Relaxed structures from a DFT study of Fe on Ga's site in GaAl7N8 (Cm)

They can include metastable forms and reference structures, such as a clean host or a free molecule. Learned potentials proposed many of the starting structures, and made any amorphous part.

A periodic cell (Al56FeGa7N64, charge +3, atomic moments summing to 1.8 μB), relaxed in r2SCAN:
128
Lattice="-10.0192 -6.2314 0.0014 10.0192 -6.2314 -0.0014 -0.0004 -6.2314 10.7936" pbc="T T T"
N 3.044 -9.352 -0.001
N -6.873 -6.232 0
N 3.114 -6.232 0
Al 5.011 -6.231 -0.001
N 3.044 -3.112 -0.001
N 0.58 -11.004 0.848
Al 2.608 -10.922 0.898
Al -2.486 -10.842 0.941
Al 7.533 -7.853 0.94
Al -7.412 -7.772 0.9
N -4.393 -7.766 0.925
Al -2.499 -7.78 0.915
N 0.617 -7.84 0.923
Al 2.513 -7.782 0.91
N 5.663 -7.743 0.911
N -4.393 -4.696 0.925
Al -2.499 -4.683 0.915
Al 2.513 -4.681 0.91
N 5.663 -4.719 0.911
N 0.618 -4.623 0.923
N 0.58 -1.46 0.85
Al -4.999 -10.912 2.705
N -1.886 -10.902 2.704
N 3.106 -10.913 2.692
N -6.913 -7.782 2.694
Al -4.994 -7.789 2.709
N -1.896 -7.793 2.7
Al -0.001 -7.786 2.703
N 3.123 -7.786 2.692
Al 5.02 -7.782 2.704
N 8.133 -7.792 2.703
Al -4.994 -4.674 2.709
N -1.896 -4.67 2.7
Al -0.001 -4.678 2.703
N 3.123 -4.677 2.692
Al -0.015 -14.005 2.768
Al -0.015 -10.921 2.768
N 0.638 -9.354 3.536
N 0.638 -3.11 3.536
Al -2.495 -12.463 3.613
N 0.606 -12.463 3.602
Al 2.513 -12.463 3.605
Al -7.479 -9.353 3.597
N -4.41 -9.351 3.593
Al 7.507 -9.361 3.603
Al -2.512 -9.333 3.604
Al 2.54 -9.342 3.596
N 5.609 -9.343 3.592
N -4.382 -6.231 3.559
Al -2.485 -6.232 3.6
N 0.603 -6.231 3.595
Al 2.511 -6.232 3.591
N 5.645 -6.231 3.557
N -1.89 -12.463 5.398
Al 0.012 -12.463 5.416
N 3.064 -12.463 5.394
N -1.942 -9.351 5.396
Ga 0.004 -9.351 5.395
Ga -10.015 -9.343 5.397
N -6.907 -9.347 5.398
Al -4.999 -9.348 5.397
N 3.112 -9.347 5.397
Al 5.019 -9.346 5.396
N 8.077 -9.344 5.395
Ga -5.004 -6.231 5.399
N -1.897 -6.231 5.4
Al 0.004 -6.232 5.392
N 3.059 -6.231 5.393
Ga 5.012 -6.231 5.393
Al -2.501 -14.014 6.302
N 0.625 -13.993 6.317
Al 2.522 -14.022 6.3
Al -7.497 -10.904 6.295
N -4.393 -10.872 6.318
Al -2.501 -10.911 6.302
N 0.625 -10.932 6.317
Al 2.521 -10.904 6.3
N 5.633 -10.872 6.321
Al 7.519 -10.906 6.284
N -4.386 -7.822 6.321
Al -2.5 -7.788 6.284
Al 2.522 -7.791 6.293
N 5.626 -7.822 6.316
N 0.624 -7.745 6.334
N 0.624 -4.718 6.334
Al -0.02 -17.071 8.077
Al -4.996 -14.022 8.089
N -1.891 -14.017 8.097
Al 0.006 -14.005 8.086
N 3.126 -14.021 8.099
N -6.916 -10.904 8.103
Al -4.996 -10.903 8.089
N -1.891 -10.909 8.097
Al 0.006 -10.921 8.086
N 3.125 -10.905 8.099
Al 5.021 -10.903 8.093
N 8.129 -10.901 8.097
Al -0.019 -7.855 8.077
Al -4.998 -7.79 8.094
N -1.891 -7.793 8.098
N 3.103 -7.79 8.101
Al 7.52 -12.463 8.915
Al -2.5 -15.563 8.985
N 0.603 -15.572 8.99
Al 2.51 -15.567 8.981
Al -7.4 -12.463 9.005
N -4.419 -12.463 8.988
Al -2.512 -12.463 8.981
N 0.629 -12.463 8.961
Al 2.526 -12.463 8.989
N 5.643 -12.463 9.01
Al -2.5 -9.362 8.985
N 0.603 -9.353 8.99
Al 2.51 -9.358 8.981
N -4.388 -9.347 8.958
N 5.631 -9.346 8.957
N 0.585 -6.23 9.1
Al -0.016 -15.53 10.746
Al -0.016 -9.396 10.746
N -1.894 -15.576 10.791
Fe -9.991 -12.464 10.791
Al -4.953 -12.463 10.792
N -1.956 -12.463 10.787
Ga -0.004 -12.463 10.788
N 8.259 -12.463 10.791
N -1.895 -9.35 10.791
Ga 5.019 -9.352 10.787
Ga -5 -9.342 10.788

A periodic cell (Al56FeGa7N64, atomic moments summing to 4.5 μB), relaxed in r2SCAN:
128
Lattice="-10.0192 -6.2314 0.0014 10.0192 -6.2314 -0.0014 -0.0004 -6.2314 10.7936" pbc="T T T"
N -1.902 -9.345 0.002
Al 0.005 -9.349 0.001
Fe -10.011 -6.231 0.001
N -6.908 -6.232 0.003
Al -5.001 -6.231 0.002
Ga -0.001 -6.231 -0.001
N 3.116 -6.232 0.004
Al 5.026 -6.231 0.001
Ga -5.01 -3.115 0
N -1.902 -3.119 0.003
Al 0.005 -3.114 0.001
Ga 5.009 -3.115 -0.002
Al -2.495 -10.901 0.907
N 0.622 -10.862 0.931
Al 2.512 -10.908 0.907
Al -7.508 -7.786 0.909
N -4.396 -7.756 0.925
Al -2.502 -7.792 0.907
N 0.613 -7.82 0.92
Al 2.508 -7.786 0.905
N 5.628 -7.759 0.925
Al 7.524 -7.795 0.906
N -4.395 -4.705 0.925
Al -2.502 -4.672 0.907
Al 2.508 -4.677 0.905
N 5.628 -4.702 0.924
N 0.613 -4.641 0.92
N 0.621 -1.601 0.932
Al 0.001 -14.019 2.703
Al -5.007 -10.907 2.703
N -1.899 -10.9 2.704
Al 0.001 -10.906 2.702
N 3.114 -10.91 2.702
N -6.906 -7.784 2.703
Al -5.006 -7.786 2.704
N -1.896 -7.794 2.701
Al 0.005 -7.794 2.701
N 3.111 -7.786 2.7
Al 5.012 -7.787 2.702
N 8.121 -7.795 2.703
Al -5.006 -4.676 2.704
N -1.896 -4.669 2.701
Al 0.005 -4.669 2.701
N 3.112 -4.678 2.7
Al -2.488 -12.463 3.599
N 0.592 -12.462 3.602
Al 2.497 -12.463 3.595
N 0.624 -9.35 3.562
Al -7.498 -9.347 3.597
N -4.418 -9.347 3.598
Al -2.514 -9.346 3.595
Al 2.521 -9.348 3.596
N 5.601 -9.347 3.596
Al 7.506 -9.348 3.593
N -4.381 -6.231 3.562
Al -2.485 -6.232 3.597
N 0.59 -6.231 3.596
Al 2.495 -6.232 3.593
N 5.635 -6.231 3.56
N 0.624 -3.113 3.563
N -1.902 -12.463 5.401
Al 0.005 -12.462 5.402
N 3.053 -12.463 5.396
Ga 5.007 -12.462 5.395
N -6.913 -9.348 5.401
Al -5.005 -9.347 5.398
N -1.957 -9.348 5.396
Ga -0.003 -9.347 5.396
N 3.107 -9.346 5.399
Al 5.014 -9.346 5.397
N 8.062 -9.347 5.395
Ga 10.016 -9.346 5.395
N -1.901 -6.231 5.4
Al 0.007 -6.231 5.399
N 3.051 -6.232 5.395
Ga 5.005 -6.231 5.395
Al -2.503 -14.018 6.304
N 0.614 -13.988 6.322
Al 2.508 -14.024 6.303
Al -7.514 -10.902 6.305
N -4.397 -10.872 6.321
Al -2.503 -10.908 6.304
N 0.614 -10.936 6.321
Al 2.508 -10.901 6.303
N 5.623 -10.872 6.319
Al 7.516 -10.908 6.301
N -4.397 -7.821 6.32
Al -2.503 -7.786 6.302
N 0.611 -7.759 6.322
Al 2.505 -7.792 6.304
N 5.622 -7.82 6.319
N 0.611 -4.703 6.321
Al 0.002 -17.137 8.101
Al -5.005 -14.024 8.099
N -1.897 -14.016 8.098
Al 0.004 -14.017 8.1
N 3.113 -14.024 8.097
N -6.906 -10.9 8.099
Al -5.006 -10.901 8.1
N -1.897 -10.91 8.097
Al 0.004 -10.908 8.099
N 3.113 -10.902 8.097
Al 5.013 -10.902 8.098
N 8.121 -10.908 8.095
Al -5.005 -7.792 8.099
N -1.897 -7.787 8.095
Al 0.002 -7.788 8.101
N 3.114 -7.795 8.097
N 0.634 -6.231 8.944
Al -2.486 -15.578 8.993
N 0.594 -15.577 8.994
Al 2.498 -15.578 8.99
Al -7.493 -12.463 8.993
N -4.417 -12.463 8.993
Al -2.513 -12.463 8.99
N 0.629 -12.463 8.958
Al 2.526 -12.463 8.996
N 5.605 -12.463 8.99
Al 7.511 -12.464 8.987
N -4.382 -9.347 8.958
Al -2.486 -9.348 8.994
N 0.594 -9.349 8.994
Al 2.499 -9.348 8.99
N 5.637 -9.347 8.957
N 3.055 -15.579 10.791
N -1.956 -12.463 10.792
N 8.062 -12.464 10.79
N 3.054 -9.346 10.791

A periodic cell (Al56FeGa7N64, charge +2, atomic moments summing to 2.8 μB), relaxed in r2SCAN:
128
Lattice="-10.0192 -6.2314 0.0014 10.0192 -6.2314 -0.0014 -0.0004 -6.2314 10.7936" pbc="T T T"
N 3.041 -9.354 0.005
N -1.895 -9.346 0.001
N 3.114 -6.231 0.004
Al 5.015 -6.231 -0.001
N 3.043 -3.108 0.003
N 0.587 -10.967 0.928
Al -2.474 -10.861 0.936
Al 2.567 -10.92 0.916
Al -7.444 -7.769 0.909
N -4.396 -7.761 0.925
Al -2.499 -7.784 0.913
N 0.616 -7.837 0.923
Al 2.511 -7.784 0.912
Al 7.543 -7.832 0.93
N 5.661 -7.744 0.913
N -4.395 -4.7 0.925
Al -2.499 -4.677 0.912
Al 2.511 -4.677 0.91
N 5.663 -4.718 0.913
N 0.616 -4.619 0.92
N 0.589 -1.483 0.9
Al -4.996 -10.91 2.704
N -1.888 -10.902 2.711
N 3.112 -10.912 2.703
N -6.91 -7.779 2.7
Al -4.997 -7.787 2.709
N -1.896 -7.793 2.701
Al 0.002 -7.789 2.705
N 3.124 -7.786 2.695
Al 5.023 -7.783 2.703
N 8.132 -7.789 2.704
Al -4.996 -4.674 2.71
N -1.896 -4.667 2.7
Al 0.001 -4.67 2.7
N 3.124 -4.676 2.694
Al -0.006 -13.997 2.754
Al -0.005 -10.911 2.764
N 0.637 -3.105 3.542
Al -2.49 -12.462 3.614
N 0.604 -12.459 3.618
Al 2.509 -12.461 3.611
Al 7.509 -9.353 3.6
Al -7.482 -9.349 3.598
N -4.412 -9.349 3.594
Al -2.511 -9.338 3.603
N 0.637 -9.347 3.553
Al 2.536 -9.343 3.6
N 5.609 -9.343 3.593
N -4.38 -6.231 3.561
Al -2.484 -6.23 3.598
N 0.601 -6.227 3.588
Al 2.508 -6.231 3.59
N 5.644 -6.231 3.56
N -1.894 -12.464 5.405
Al 0.011 -12.463 5.421
N 3.062 -12.464 5.402
N -1.949 -9.353 5.396
Ga 0.002 -9.351 5.396
Ga -10.016 -9.343 5.396
N -6.908 -9.348 5.4
Al -5.002 -9.348 5.398
N 3.114 -9.349 5.4
Al 5.019 -9.347 5.397
N 8.073 -9.344 5.393
Ga -5.006 -6.231 5.4
N -1.898 -6.232 5.397
Al 0.006 -6.233 5.387
N 3.057 -6.232 5.392
Ga 5.01 -6.232 5.396
Al -2.501 -14.017 6.305
N 0.622 -13.994 6.325
Al 2.518 -14.025 6.307
Al -7.504 -10.904 6.296
N -4.396 -10.873 6.322
Al -2.503 -10.911 6.305
N 0.623 -10.934 6.324
Al 2.518 -10.903 6.306
N 5.631 -10.872 6.321
Al 7.519 -10.907 6.287
N -4.391 -7.823 6.322
Al -2.502 -7.79 6.287
N 0.62 -7.754 6.315
Al 2.515 -7.793 6.294
N 5.625 -7.822 6.32
N 0.619 -4.713 6.32
Al -0.012 -17.107 8.077
Al -5.003 -14.022 8.094
N -1.893 -14.019 8.1
Al 0.005 -14.017 8.097
N 3.122 -14.026 8.105
N -6.92 -10.908 8.102
Al -5.005 -10.907 8.095
N -1.894 -10.911 8.099
Al 0.005 -10.916 8.094
N 3.125 -10.905 8.104
Al 5.023 -10.905 8.097
N 8.125 -10.903 8.091
Al -4.998 -7.792 8.098
N -1.896 -7.799 8.089
Al -0.013 -7.832 8.066
N 3.103 -7.793 8.099
Al 7.53 -12.467 8.93
Al -2.494 -15.571 8.988
N 0.596 -15.587 8.997
Al 2.502 -15.576 8.988
Al -7.457 -12.468 8.996
N -4.419 -12.464 8.992
Al -2.513 -12.465 8.985
N 0.628 -12.466 8.962
Al 2.525 -12.465 8.993
N 5.639 -12.465 9.008
N -4.39 -9.351 8.961
Al -2.497 -9.359 8.986
Al 2.504 -9.354 8.984
N 0.598 -9.348 8.989
N 5.632 -9.347 8.96
N 0.577 -6.252 9.001
Al -0.008 -15.558 10.77
Fe -9.976 -12.45 10.777
N -6.899 -12.459 10.791
Al -4.976 -12.461 10.791
N -1.957 -12.462 10.79
Ga -0.005 -12.461 10.791
N 8.219 -12.46 10.774
Al -0.01 -9.366 10.757
Ga 5.017 -9.35 10.791
Ga -5.005 -9.343 10.793
N -1.896 -9.347 10.791

A periodic cell (Al28FeGa3N32, charge +3, net moment 2 μB), relaxed in HSE06:
64
Lattice="-5.0094 -6.2314 -5.3961 5.0094 -6.2314 5.3961 -5.0098 -6.2314 5.3975" pbc="T T T"
Al -5.041 -7.758 -2.633
N -4.396 -9.326 -1.859
Al -2.502 -9.334 -1.814
N -4.413 -6.23 -1.782
Al -2.506 -6.23 -1.802
Al -2.502 -3.125 -1.814
Fe -10.008 -12.461 0.004
N -6.867 -12.461 0.001
N -6.97 -9.361 0.003
Ga -5.003 -9.338 -0.006
N -1.909 -9.333 -0.01
N -1.953 -6.23 -0.006
Ga -0.01 -6.23 -0.001
N -1.908 -3.126 -0.01
N 0.566 -11.005 0.833
N 0.565 -1.455 0.833
Al -7.421 -10.926 0.894
N -4.356 -10.939 0.901
Al -2.483 -10.829 0.939
Al -2.499 -7.774 0.908
N 0.614 -7.844 0.92
N -4.396 -7.747 0.947
Al -2.499 -4.686 0.909
N 0.615 -4.616 0.921
N -6.917 -14.013 2.684
Al -4.999 -14.002 2.688
N -1.9 -14.022 2.706
N -6.918 -10.91 2.685
Al -4.999 -10.921 2.687
N -1.9 -10.9 2.707
Al -5.043 -7.858 2.689
N -1.913 -7.78 2.711
Al 0.003 -7.795 2.697
N -1.914 -4.68 2.711
Al 0.003 -4.664 2.697
Al -0.032 -10.933 2.763
N 0.613 -9.365 3.537
Al 2.509 -6.23 3.511
N -4.413 -15.565 3.589
Al -2.51 -15.582 3.596
N -4.396 -12.461 3.561
Al -2.506 -12.461 3.607
N -4.413 -9.357 3.589
Al -2.51 -9.339 3.597
Al -2.399 -6.23 3.619
N 0.626 -6.23 3.592
N -4.438 -6.23 3.729
Al -5.044 -15.526 5.341
Al -5.044 -9.397 5.341
N -1.914 -12.461 5.4
Al -0.013 -12.461 5.421
Ga 0.007 -9.353 5.39
N -1.96 -9.33 5.399
Al 0.045 -6.229 5.385
N 3.25 -6.23 5.394
Al -2.499 -14.02 6.29
Al -2.499 -10.902 6.291
N 0.614 -10.944 6.343
Al 2.526 -7.862 6.335
Al -2.412 -7.765 6.29
N 0.653 -7.752 6.297
N -1.902 -14.024 8.097
N -1.901 -10.898 8.097
Al -0.033 -10.833 8.085

A periodic cell (Al28FeGa3N32, charge +2, net moment 3 μB), relaxed in HSE06:
64
Lattice="-5.0094 -6.2314 -5.3961 5.0094 -6.2314 5.3961 -5.0098 -6.2314 5.3975" pbc="T T T"
Al -5.029 -7.769 -2.638
Al -7.52 -9.356 -1.801
N -4.388 -9.337 -1.849
Al -2.492 -9.339 -1.811
N -4.412 -6.23 -1.78
Al -2.507 -6.23 -1.797
Al -2.492 -3.121 -1.811
N -6.975 -9.364 0.005
Ga -5.006 -9.348 -0.005
N -1.903 -9.341 -0.005
N -1.95 -6.229 -0.002
Ga -0.007 -6.23 -0.002
N -1.903 -3.118 -0.006
N 0.572 -10.972 0.907
Al -7.455 -10.927 0.904
N -4.362 -10.945 0.906
Al -2.48 -10.85 0.937
N -4.395 -7.76 0.921
Al -2.499 -7.781 0.905
N 0.615 -7.843 0.917
Al -2.499 -4.678 0.905
N 0.616 -4.617 0.917
N 0.572 -1.488 0.907
N -6.911 -14.01 2.691
Al -4.998 -14.01 2.692
N -1.901 -14.023 2.714
N -6.911 -10.912 2.691
Al -4.998 -10.913 2.693
N -1.901 -10.899 2.714
Al -5.023 -7.82 2.679
N -1.904 -7.782 2.704
Al 0.008 -7.792 2.698
N -1.903 -4.678 2.704
Al 0.008 -4.667 2.698
Al -0.02 -10.922 2.758
N 0.621 -9.354 3.548
Al 2.525 -6.23 3.525
N -4.414 -15.576 3.589
N -4.393 -12.461 3.562
Al -2.501 -12.461 3.608
N -4.414 -9.347 3.589
Al -2.51 -9.334 3.595
N -4.437 -6.23 3.605
Al -2.461 -6.23 3.591
N 0.628 -6.23 3.597
Al -5.032 -15.556 5.356
N -1.911 -12.461 5.402
Al -0.004 -12.461 5.413
Al -5.032 -9.367 5.356
N -1.966 -9.326 5.401
Ga 0.004 -9.343 5.391
Fe -4.983 -6.23 5.376
N -1.889 -6.23 5.385
Al 0.021 -6.23 5.385
N 3.195 -6.23 5.388
Al -2.498 -14.021 6.294
Al -2.497 -10.902 6.294
N 0.615 -10.931 6.317
Al -2.446 -7.764 6.3
Al 2.53 -7.842 6.333
N 0.648 -7.746 6.302
N -1.897 -14.027 8.091
N -1.897 -10.896 8.091
Al -0.013 -10.871 8.075

A periodic cell (Al28FeGa3N32, charge +1, net moment 4 μB), relaxed in HSE06:
64
Lattice="-5.0094 -6.2314 -5.3961 5.0094 -6.2314 5.3961 -5.0098 -6.2314 5.3975" pbc="T T T"
Al -5.011 -7.785 -2.675
Al -7.519 -9.352 -1.801
N -4.386 -9.347 -1.84
Al -2.489 -9.339 -1.808
N -4.415 -6.23 -1.796
Al -2.51 -6.23 -1.809
Al -2.489 -3.12 -1.808
N -1.867 -12.461 0.007
N -6.968 -9.358 0.002
Ga -5.006 -9.35 -0.004
N -1.901 -9.334 -0.005
Al -5.008 -6.23 0.008
N -1.956 -6.229 -0.009
Ga -0.005 -6.23 -0.002
N -1.9 -3.126 -0.006
Al -7.502 -10.912 0.902
N -4.364 -10.945 0.91
Al -2.475 -10.852 0.93
N 0.574 -10.884 0.909
N -4.394 -7.761 0.919
Al -2.499 -7.782 0.903
N 0.617 -7.819 0.917
Al -2.499 -4.677 0.904
N 0.617 -4.641 0.917
N 0.575 -1.576 0.909
N -6.911 -14.013 2.688
Al -5 -14.012 2.694
N -1.896 -14.026 2.712
N -6.912 -10.909 2.688
Al -5 -10.91 2.693
N -1.897 -10.896 2.713
Al -0.002 -10.907 2.722
Al -5.01 -7.805 2.691
N -1.901 -7.783 2.704
Al 0.01 -7.788 2.697
N -1.901 -4.677 2.704
Al 0.01 -4.672 2.697
Al 2.524 -6.229 3.54
N -4.414 -15.571 3.591
N -4.388 -12.461 3.558
Al -2.491 -12.461 3.603
N -4.414 -9.351 3.591
Al -2.51 -9.338 3.596
N 0.622 -9.345 3.556
N -4.418 -6.23 3.572
Al -2.481 -6.23 3.595
N 0.625 -6.23 3.604
Al -5.011 -15.557 5.382
N -1.905 -12.461 5.399
Al -5.011 -9.365 5.383
N -1.958 -9.333 5.399
Ga 0.004 -9.341 5.392
Fe -4.992 -6.23 5.397
N -1.904 -6.23 5.395
Al 0.009 -6.23 5.392
Al -2.498 -14.018 6.295
Al -2.498 -10.904 6.295
N 0.615 -10.93 6.315
Al -2.493 -7.778 6.298
Al 2.535 -7.839 6.326
N 0.646 -7.746 6.307
N -1.895 -14.023 8.093
N -1.895 -10.899 8.093
Al 0 -10.886 8.088

A periodic cell (Al28FeGa3N32, net moment 5 μB), relaxed in HSE06:
64
Lattice="-5.0094 -6.2314 -5.3961 5.0094 -6.2314 5.3961 -5.0098 -6.2314 5.3975" pbc="T T T"
Al -5.004 -7.788 -2.695
N -4.384 -9.348 -1.837
Al -2.485 -9.344 -1.804
N -4.415 -6.23 -1.798
Al -2.51 -6.229 -1.806
Al -2.485 -3.114 -1.804
N -6.963 -9.347 -0.003
Ga -5.01 -9.347 -0.003
N -1.903 -9.343 -0.001
Al -5.004 -6.23 0.004
N -1.956 -6.23 -0.002
Ga -0.004 -6.23 -0.004
N -1.903 -3.117 -0.001
Al -7.501 -10.907 0.906
N -4.389 -10.932 0.92
Al -2.491 -10.898 0.904
N 0.624 -10.86 0.926
N -4.394 -7.759 0.917
Al -2.499 -7.792 0.905
N 0.616 -7.817 0.913
Al -2.499 -4.668 0.905
N 0.616 -4.642 0.912
N 0.623 -1.599 0.926
N -6.905 -14.013 2.702
Al -5.003 -14.019 2.7
N -1.896 -14.023 2.701
N -6.904 -10.908 2.702
Al -5.002 -10.904 2.699
N -1.897 -10.899 2.702
Al 0.005 -10.903 2.7
Al -5.005 -7.788 2.699
N -1.894 -7.791 2.699
Al 0.008 -7.79 2.695
N -1.895 -4.667 2.701
Al 0.007 -4.67 2.694
N -4.376 -6.229 3.541
N -4.414 -15.577 3.595
Al -2.509 -15.577 3.59
N -4.383 -12.461 3.557
Al -2.483 -12.462 3.595
N -4.413 -9.346 3.595
Al -2.508 -9.344 3.59
N 0.626 -9.345 3.558
Al -2.48 -6.23 3.592
N 0.596 -6.229 3.588
Al 2.502 -6.231 3.585
Al -5.006 -15.578 5.396
N -1.902 -12.46 5.398
Al -5.006 -9.345 5.396
N -1.954 -9.343 5.393
Ga -0.002 -9.344 5.392
Fe -4.999 -6.229 5.394
N -1.895 -6.23 5.396
Al 0.018 -6.231 5.394
N 3.053 -6.23 5.391
Al -2.498 -14.016 6.298
Al -2.498 -10.906 6.299
N 0.615 -10.931 6.313
Al -2.493 -7.783 6.302
N 0.619 -7.76 6.317
Al 2.516 -7.794 6.3
N -1.897 -14.017 8.093
N -1.898 -10.906 8.095
Al 0.003 -10.902 8.094

A periodic cell (Al28FeGa3N32, charge -1, net moment 4 μB), relaxed in HSE06:
64
Lattice="-5.0094 -6.2314 -5.3961 5.0094 -6.2314 5.3961 -5.0098 -6.2314 5.3975" pbc="T T T"
Al -4.998 -7.799 -2.699
N -4.379 -9.356 -1.825
Al -2.484 -9.348 -1.8
N -4.415 -6.229 -1.8
Al -2.512 -6.229 -1.807
Al -2.482 -3.113 -1.801
N -6.901 -12.462 0.002
Ga -5.01 -9.351 -0.001
N -6.955 -9.341 -0.007
N -1.9 -9.348 0.003
Al -4.998 -6.228 0.002
N -1.958 -6.232 -0.002
N -1.902 -3.118 0.002
Al -7.514 -10.902 0.907
N -4.401 -10.925 0.931
Al -2.493 -10.92 0.898
N -4.395 -7.765 0.906
Al -2.501 -7.797 0.904
N 0.617 -7.802 0.91
Al -2.503 -4.667 0.904
N 0.615 -4.655 0.911
N 0.652 -10.795 0.954
N 0.632 -1.66 0.965
N -6.902 -14.014 2.708
Al -5.005 -14.019 2.704
N -1.897 -14.026 2.705
N -6.897 -10.909 2.709
Al -5.001 -10.9 2.705
N -1.892 -10.899 2.702
Al 0.017 -10.894 2.684
Al -4.994 -7.766 2.701
N -1.886 -7.799 2.695
Al 0.011 -7.79 2.692
N -1.886 -4.659 2.694
Al 0.011 -4.669 2.694
N -4.342 -6.218 3.467
N -4.415 -15.575 3.593
Al -2.51 -15.578 3.592
N -4.379 -12.46 3.558
Al -2.478 -12.461 3.59
N -4.413 -9.341 3.594
Al -2.509 -9.346 3.589
N 0.63 -9.336 3.566
Al -2.487 -6.229 3.587
N 0.586 -6.23 3.58
Al 2.504 -6.234 3.602
Al -4.996 -15.582 5.405
Ga -5.015 -12.46 5.39
N -1.897 -12.46 5.397
Al -4.998 -9.34 5.405
N -1.953 -9.347 5.39
Ga -0.007 -9.339 5.389
Fe -5.002 -6.233 5.393
Al 0.029 -6.231 5.397
N 2.956 -6.242 5.395
Al -2.499 -14.017 6.298
Al -2.501 -10.905 6.299
N 0.612 -10.92 6.298
Al -2.518 -7.786 6.302
N 0.601 -7.769 6.327
Al 2.504 -7.786 6.298
N -1.894 -14.018 8.091
N -1.898 -10.906 8.093
Al 0.012 -10.913 8.09

A periodic cell (Al28FeGa3N32, charge -2, net moment 3 μB), relaxed in HSE06:
64
Lattice="-5.0094 -6.2314 -5.3961 5.0094 -6.2314 5.3961 -5.0098 -6.2314 5.3975" pbc="T T T"
Al -4.988 -7.785 -2.722
N -4.379 -9.355 -1.826
Al -7.515 -9.347 -1.807
Al -2.484 -9.346 -1.802
N -4.415 -6.229 -1.781
Al -2.516 -6.23 -1.803
Al -2.485 -3.114 -1.801
Ga -5.012 -9.35 -0.002
N -6.955 -9.347 -0.01
N -1.901 -9.336 0
Al -5.001 -6.23 0.014
N -1.96 -6.23 0.004
N -1.902 -3.125 0
Al -7.519 -10.923 0.902
N -4.402 -10.907 0.942
Al -2.483 -10.913 0.895
N -4.396 -7.77 0.908
Al -2.503 -7.797 0.912
N 0.616 -7.807 0.895
Al -2.505 -4.665 0.912
N 0.615 -4.651 0.896
N 0.676 -10.774 0.986
N 0.671 -1.677 0.981
N -6.895 -14.009 2.717
Al -5.004 -14.027 2.706
N -1.893 -14.024 2.708
N -6.894 -10.914 2.718
Al -5.004 -10.897 2.705
N -1.893 -10.898 2.708
Al 0.021 -10.904 2.676
Al -4.993 -7.763 2.718
N -1.879 -7.805 2.696
Al 0.013 -7.795 2.681
N -1.879 -4.657 2.696
Al 0.014 -4.665 2.682
N -4.313 -6.232 3.425
N 0.584 -6.23 3.549
N -4.407 -15.575 3.596
N -4.376 -12.462 3.555
Al -2.474 -12.461 3.589
N -4.409 -9.348 3.597
Al -2.508 -9.345 3.59
N 0.629 -9.335 3.573
Al -2.487 -6.231 3.602
Al 2.513 -6.23 3.6
Al -4.993 -15.618 5.409
Ga -5.014 -12.461 5.389
N -1.902 -12.462 5.399
Al -4.994 -9.304 5.41
N -1.948 -9.343 5.386
Ga -0.006 -9.341 5.396
N -1.841 -6.229 5.395
Al 0.089 -6.23 5.393
N 2.806 -6.233 5.392
Fe 4.874 -6.215 5.366
Al -2.502 -14.027 6.294
Al -2.503 -10.897 6.293
N 0.612 -10.921 6.305
Al -2.513 -7.766 6.298
N 0.607 -7.785 6.339
Al 2.523 -7.782 6.293
N -1.899 -14.024 8.083
N -1.899 -10.899 8.081
Al 0.016 -10.931 8.117

A periodic cell (Al28FeGa3N32, charge -3, net moment 2 μB), relaxed in HSE06:
64
Lattice="-5.0094 -6.2314 -5.3961 5.0094 -6.2314 5.3961 -5.0098 -6.2314 5.3975" pbc="T T T"
Al -4.984 -7.78 -2.715
Al -7.505 -9.359 -1.81
N -4.382 -9.336 -1.808
Al -2.496 -9.34 -1.804
N -4.421 -6.23 -1.761
Al -2.522 -6.23 -1.79
Al -2.496 -3.12 -1.804
N -6.827 -12.461 0.014
N -6.959 -9.363 -0.018
Ga -5.018 -9.332 0.02
N -1.931 -9.326 0.009
N -1.975 -6.23 0.013
Ga -0.018 -6.23 -0.007
N -1.93 -3.133 0.009
N -2.173 -12.461 0.09
Al -5.007 -6.23 0.05
Al -7.535 -10.93 0.901
N -4.406 -10.905 0.944
Al -2.502 -10.888 0.923
Al -2.526 -7.787 0.936
N 0.593 -7.83 0.866
Al -2.526 -4.672 0.936
N 0.593 -4.629 0.865
N 0.658 -10.827 0.982
N -4.424 -7.766 0.958
N 0.658 -1.633 0.982
N -6.897 -14.001 2.72
Al -5.005 -14.023 2.707
N -1.885 -14.027 2.719
N -6.898 -10.922 2.72
Al -5.005 -10.899 2.707
N -1.885 -10.895 2.719
Al 0.025 -10.911 2.681
N -1.818 -7.818 2.686
Al 0.069 -7.804 2.675
Al 0.069 -4.655 2.675
N -1.817 -4.641 2.687
Al -5.042 -7.734 2.842
N -4.131 -6.23 3.371
N -4.388 -15.55 3.586
N -4.38 -12.461 3.554
Al -2.478 -12.461 3.588
N -4.388 -9.372 3.586
N 0.628 -9.355 3.588
Al -2.495 -9.332 3.586
Al -2.357 -6.23 3.589
N 0.624 -6.23 3.561
Al 2.628 -6.23 3.633
Al -5.018 -15.683 5.378
N -1.914 -12.461 5.393
Ga -0.009 -9.359 5.416
N -1.949 -9.328 5.379
Al -5.018 -9.24 5.378
Al 0.107 -6.23 5.393
Al -2.532 -14.041 6.267
Al -2.532 -10.882 6.267
Al -2.525 -7.761 6.297
N 0.604 -7.786 6.34
Al 2.508 -7.803 6.319
N 0.586 -10.924 6.354
N -1.962 -14.06 8.034
N -1.962 -10.862 8.034
Al -0.032 -10.957 8.238
Fe -0.248 -12.461 10.377
